Relaxed surfaces of Cs2Hf3O8 (Immm)

Miller indices refer to the conventional cell with roughly a = 30.6 Å, b = 4.0 Å, c = 18.2 Å. A slab's termination, or an adsorbate's site, needn't be the most stable one. Unless it was free, the lattice is the bulk crystal's, which may come from another functional.

A (100) slab (16 Cs, 24 Hf and 64 O atoms), relaxed in r2SCAN with the first 68 atoms held:
104
Lattice="8.1051 0 0 0 17.6014 0 0 0 31.8848" pbc="T T F"
O 2.026 4.529 12.672
O 6.079 4.529 12.672
O 2.026 8.801 12.736
O 6.079 8.801 12.736
O 2.026 13.073 12.672
O 6.079 13.073 12.672
O 0 6.687 12.803
O 4.053 6.687 12.803
O 0 10.914 12.803
O 4.053 10.914 12.803
Cs 0 0 14.296
Cs 4.053 0 14.296
Hf 2.026 4.218 14.558
Hf 6.079 4.218 14.558
Hf 2.026 13.384 14.558
Hf 6.079 13.384 14.558
O 2.026 6.48 14.663
O 6.079 6.48 14.663
O 2.026 11.122 14.663
O 6.079 11.122 14.663
O 2.026 2.272 14.922
O 6.079 2.272 14.922
Hf 0 6.887 14.922
Hf 4.053 6.887 14.922
Hf 0 10.714 14.922
Hf 4.053 10.714 14.922
O 2.026 15.33 14.922
O 6.079 15.33 14.922
O 0 4.607 15.008
O 4.053 4.607 15.008
O 0 12.995 15.008
O 4.053 12.995 15.008
O 0 8.801 15.307
O 4.053 8.801 15.307
O 2.026 0 16.577
O 6.079 0 16.577
O 2.026 4.194 16.877
O 6.079 4.194 16.877
O 2.026 13.408 16.877
O 6.079 13.408 16.877
Hf 2.026 1.913 16.963
Hf 6.079 1.913 16.963
O 0 6.529 16.963
O 4.053 6.529 16.963
O 0 11.073 16.963
O 4.053 11.073 16.963
Hf 2.026 15.688 16.963
Hf 6.079 15.688 16.963
O 0 2.321 17.221
O 4.053 2.321 17.221
O 0 15.281 17.221
O 4.053 15.281 17.221
Hf 0 4.583 17.327
Hf 4.053 4.583 17.327
Hf 0 13.018 17.327
Hf 4.053 13.018 17.327
Cs 2.026 8.801 17.589
Cs 6.079 8.801 17.589
O 0 0 19.149
O 4.053 0 19.149
O 2.026 2.114 19.082
O 6.079 2.114 19.082
O 2.026 15.488 19.082
O 6.079 15.488 19.082
O 0 4.272 19.213
O 4.053 4.272 19.213
O 0 13.33 19.213
O 4.053 13.33 19.213
Cs 0.568 8.799 9.14
Cs 4.62 8.802 9.14
O 2.791 6.809 10.347
O 6.844 6.808 10.347
O 2.792 10.794 10.347
O 6.844 10.793 10.347
O 1.354 6.434 10.375
O 5.405 6.438 10.375
O 1.353 11.164 10.375
O 5.406 11.167 10.375
Cs 3.962 4.093 10.718
Cs 8.015 4.091 10.72
Cs 3.963 13.51 10.72
Cs 8.014 13.509 10.718
Hf 2.042 6.848 12.291
Hf 6.094 6.849 12.291
Hf 2.042 10.753 12.291
Hf 6.095 10.753 12.291
Hf 4.037 1.952 19.594
Hf 8.089 1.952 19.594
Hf 4.037 15.649 19.594
Hf 8.089 15.65 19.594
Cs 2.116 4.709 21.165
Cs 6.169 4.708 21.166
Cs 2.117 12.893 21.166
Cs 6.169 12.892 21.165
O 3.287 1.993 21.537
O 7.34 1.992 21.538
O 0.672 2.367 21.509
O 4.726 2.363 21.509
O 0.673 15.238 21.509
O 4.725 15.235 21.509
O 3.288 15.609 21.538
O 7.34 15.608 21.537
Cs 1.458 0.002 22.745
Cs 5.511 -0.002 22.745
